VMoSb4 (Cm)

The starting structure is a guess, made by putting other elements into another crystal's structure, and relaxing or resizing it with learned potentials.

Structure relaxed by r2SCAN in our DFT code. Relaxed separately: the hybrid HSE06 (our DFT code), PBEsol (our DFT code) and the machine-learned potential PET-OMAD-S.

Computing times, on virtual CPUs of a shared AMD EPYC server
Method | k-points | One run
r2SCAN (our DFT code) | 12×12×6 | 3.3 min on 1 CPU
PBEsol (our DFT code) | 12×12×6 | 2.6 min on 1 CPU
OFR2 (VASP) | 12×12×6 | not given
r2SCAN+SOC (our DFT code) | 12×12×6 | 2.4 min on 4 CPUs
TM (VASP) | 12×12×6 | not given
HSE06 (our DFT code) | 10×10×5 | 92 s on 8 CPUs
PET-OMAD-S | n/a | under 1 s on 1 CPU
PBEsol+DMFT (w2dynamics) | 10×10×10 | not given
One run is the wall time to compute the 6-atom cell from scratch, at fixed geometry with those k-points, plus any analysis of its bands, orbitals and charges, which differs between methods. DMFT's k-points and times are for primitive cells, which can have fewer atoms, and one run covers its bands and all the iterations of its loop.

HSE06 tends to make a metal's bands too wide and its moments too large, so a GGA is often nearer to measurement. The density of states is a broadened average over interpolated bands, and can be 20% or more from the value at the Fermi level itself.

Formation energy (eV/atom): r2SCAN gives −0.046, HSE06 gives −0.101, PBEsol gives −0.096, PET-OMAD-S gives −0.110
Volume per atom (Å³): r2SCAN gives 21.20, HSE06 gives 20.61, PBEsol gives 20.58, PET-OMAD-S gives 20.53
Bulk modulus (GPa): PBEsol gives 111, PET-OMAD-S gives 107
Density of states at E_F (states/eV per atom): r2SCAN gives 0.48, HSE06 gives 0.26, PBEsol gives 0.57
Shear modulus (GPa): PBEsol gives 69, PET-OMAD-S gives 68
Debye temperature from elasticity (K): PBEsol gives 342, PET-OMAD-S gives 339
Highest phonon at Γ (cm⁻¹): r2SCAN gives 277, PBEsol gives 279, PET-OMAD-S gives 276

It has no band gap in r2SCAN, and the states at the Fermi level are mainly V d and Mo d. It has none in HSE06 either. Dynamical mean-field theory (PBEsol+DMFT in w2dynamics; U = 3.2 eV and J = 0.53 eV on Mo d; U = 4.9 eV and J = 0.64 eV on V d; a static U of 2 eV on Sb p) describes the paramagnet at 600 K. Such results depend on U and J, and some true Mott insulators stay metals. The paramagnet is a Fermi liquid. It has a mass enhancement of 1.3 and no large unscreened d moment.

At 0 K, r2SCAN finds no imaginary vibration at the zone centre.

The crystal is monoclinic (Cm). Its primitive cell in extended XYZ format, in Å:
6
Lattice="5.026 -1.8118 -0.0057 5.026 1.8118 -0.0057 -4.1057 0 6.9874" pbc="T T T"
V 10.042 0 0.005
Mo 1.481 0 2.688
Sb -2.688 0 4.59
Sb 0.052 0 5.167
Sb 4.354 0 2.074
Sb 7.16 0 0.566